Relaxed structures: P63/mmc LaSeF(10-10) on P4mm BaTiO3(110)

2 cells of LaSeF(10-10) on 3 of BaTiO3(110), with [1-210] along [001]; the film is strained by +2.9% and −4.0% in the plane and +1.5% along its normal. The learned potential PET-MAD placed the film on the substrate, for up to three pairs of terminations. DFT then relaxed up to 6 Å on each side of the interface, with the rest of the substrate held and the rest of the film rigid, and the same atoms of each slab alone.

The interface (21 Ba, 20 F, 20 La, 63 O, 20 Se and 21 Ti atoms), relaxed in r2SCAN+rVV10:
165
Lattice="4.0379 0 0 0 16.8694 0 0 0 53.76" pbc="T T F"
O 1.973 1.396 6.931
O 1.973 7.019 6.931
O 1.973 12.642 6.931
Ba 4.036 5.618 7.952
Ba 4.036 11.241 7.952
Ba 4.036 16.864 7.952
O 3.964 2.929 8.114
O 3.964 8.552 8.114
O 3.964 14.175 8.114
Ti 2.059 2.592 8.195
Ti 2.059 8.215 8.195
Ti 2.059 13.838 8.195
O 1.956 4.353 9.438
O 1.956 9.976 9.438
O 1.956 15.599 9.438
O 1.985 1.456 9.602
O 1.985 7.079 9.602
O 1.985 12.703 9.602
Ti 2.103 5.542 10.908
O 3.947 5.612 10.906
Ti 2.103 11.165 10.908
O 3.947 11.236 10.906
Ti 2.103 16.788 10.908
O 3.947 16.859 10.906
Ba 0.016 2.79 10.951
Ba 0.016 8.413 10.951
Ba 0.016 14.036 10.951
O 1.974 1.406 12.333
O 1.974 4.217 12.333
O 1.974 7.029 12.333
O 1.974 9.841 12.333
O 1.974 12.652 12.333
O 1.974 15.464 12.333
Ba 0.013 0 13.739
Ti 2.087 2.812 13.739
O 3.953 2.812 13.739
Ba 0.013 5.623 13.739
Ti 2.087 8.435 13.739
O 3.953 8.435 13.739
Ba 0.013 11.246 13.739
Ti 2.087 14.058 13.739
O 3.953 14.058 13.739
O 1.974 1.406 15.145
O 1.974 4.217 15.145
O 1.974 7.029 15.145
O 1.974 9.841 15.145
O 1.974 12.652 15.145
O 1.974 15.464 15.145
Ti 2.087 0 16.551
O 3.953 0 16.551
Ba 0.013 2.812 16.551
Ti 2.087 5.623 16.551
O 3.953 5.623 16.551
Ba 0.013 8.435 16.551
Ti 2.087 11.246 16.551
O 3.953 11.246 16.551
Ba 0.013 14.058 16.551
O 1.974 1.406 17.957
O 1.974 4.217 17.957
O 1.974 7.029 17.957
O 1.974 9.841 17.957
O 1.974 12.652 17.957
O 1.974 15.464 17.957
Ba 0.013 0 19.362
Ti 2.087 2.812 19.362
O 3.953 2.812 19.362
Ba 0.013 5.623 19.362
Ti 2.087 8.435 19.362
O 3.953 8.435 19.362
Ba 0.013 11.246 19.362
Ti 2.087 14.058 19.362
O 3.953 14.058 19.362
O 1.972 7.075 20.746
O 1.968 12.695 20.748
O 1.965 1.452 20.75
O 1.972 4.227 20.825
O 1.975 9.869 20.81
O 1.98 15.499 20.781
O 3.955 0.06 22.141
Ba 0.015 8.43 22.087
Ti 2.096 16.836 22.136
Ba 0.015 2.854 22.182
Ti 2.102 5.558 22.248
O 3.931 5.637 22.203
Ti 2.113 11.228 22.202
O 3.933 11.274 22.186
Ba 0.008 14.07 22.163
O 2 1.531 23.541
O 1.946 7.071 23.523
O 1.981 12.762 23.479
O 1.972 15.656 23.61
O 1.935 10.059 23.729
O 1.937 4.415 23.755
Ti 2.096 8.383 24.744
O 3.94 8.502 24.717
Ba 0 0.067 24.938
Ti 2.081 2.689 24.945
Ti 2.045 13.896 24.892
O 3.975 14.208 24.923
O 3.937 3.024 25.019
Ba 0.015 5.821 25.411
Ba 4.025 11.298 25.386
O 1.984 12.718 26.168
O 1.949 1.497 26.27
O 1.94 7.497 26.321
F 3.947 9.375 27.226
F 3.962 16.756 27.395
La 1.934 8.709 28.476
La 1.945 0.453 28.557
Se 3.959 6.507 29.297
Se 3.962 2.561 29.545
Se 3.961 10.898 29.773
Se 3.961 15.108 29.823
La 1.941 4.576 30.805
F 1.941 8.623 30.89
La 1.942 13.017 30.864
F 1.942 0.464 30.955
F 3.96 4.629 32.045
La 3.961 0.345 32.188
La 3.96 8.833 32.171
F 3.961 12.998 32.164
Se 1.941 2.517 33.343
Se 1.941 6.682 33.335
Se 1.941 10.889 33.367
Se 1.941 15.131 33.391
La 3.96 4.59 34.55
La 3.96 13.024 34.55
F 3.96 0.371 34.609
F 3.96 8.806 34.609
F 1.941 4.589 35.813
F 1.941 13.024 35.813
La 1.941 0.372 35.873
La 1.941 8.806 35.873
Se 3.961 2.481 37.063
Se 3.96 6.699 37.058
Se 3.961 10.916 37.063
Se 3.96 15.133 37.058
La 1.941 4.59 38.248
La 1.941 13.024 38.248
F 1.941 0.371 38.307
F 1.941 8.806 38.307
F 3.96 4.589 39.511
F 3.96 13.024 39.511
La 3.96 0.372 39.571
La 3.96 8.806 39.571
Se 1.938 6.702 40.75
Se 1.938 15.136 40.75
Se 1.939 2.472 40.754
Se 1.939 10.906 40.754
La 3.962 4.59 41.94
La 3.962 13.024 41.94
F 3.959 0.372 42.005
F 3.959 8.806 42.005
F 1.943 4.588 43.194
F 1.943 13.022 43.194
La 1.936 0.369 43.299
La 1.936 8.804 43.299
Se 3.96 2.457 44.442
Se 3.96 6.716 44.438
Se 3.96 10.892 44.442
Se 3.96 15.151 44.438
La 1.941 4.587 45.576
La 1.941 13.022 45.576
F 3.961 4.588 46.848
F 3.961 13.023 46.848

The strained slab of P63/mmc LaSeF(10-10) alone (20 F, 20 La and 20 Se atoms), relaxed in r2SCAN+rVV10:
60
Lattice="4.0379 0 0 0 16.8694 0 0 0 33.6" pbc="T T F"
F 3.958 0.379 7.02
F 3.957 8.813 7.02
La 1.938 0.379 8.287
La 1.938 8.813 8.287
Se 3.957 2.517 9.395
Se 3.957 6.675 9.396
Se 3.957 10.952 9.395
Se 3.957 15.11 9.395
La 1.938 4.596 10.588
La 1.938 13.031 10.587
F 1.938 0.379 10.658
F 1.938 8.814 10.658
La 3.957 0.379 11.918
F 3.957 4.595 11.851
La 3.957 8.813 11.918
F 3.957 13.031 11.851
Se 1.938 2.494 13.095
Se 1.938 6.698 13.094
Se 1.938 10.928 13.095
Se 1.938 15.132 13.094
F 3.957 0.378 14.348
La 3.957 4.596 14.289
F 3.957 8.812 14.348
La 3.957 13.031 14.289
La 1.938 0.378 15.612
F 1.938 4.596 15.552
La 1.938 8.813 15.612
F 1.938 13.03 15.552
Se 3.958 2.487 16.802
Se 3.957 6.705 16.797
Se 3.958 10.922 16.802
Se 3.957 15.14 16.797
F 1.938 0.378 18.046
La 1.938 4.596 17.987
F 1.938 8.812 18.046
La 1.938 13.031 17.987
F 3.957 4.596 19.25
F 3.957 13.03 19.25
La 3.957 0.378 19.31
La 3.957 8.813 19.31
Se 1.936 2.478 20.493
Se 1.935 6.708 20.489
Se 1.936 10.913 20.493
Se 1.935 15.143 20.489
F 3.956 0.378 21.744
La 3.959 4.596 21.679
F 3.956 8.813 21.744
La 3.959 13.031 21.679
F 1.94 4.594 22.933
F 1.94 13.029 22.933
La 1.933 0.376 23.038
La 1.933 8.81 23.038
Se 3.957 2.464 24.181
Se 3.957 6.723 24.177
Se 3.957 10.898 24.181
Se 3.957 15.158 24.177
La 1.938 4.594 25.315
La 1.938 13.028 25.315
F 3.958 4.595 26.587
F 3.958 13.029 26.587
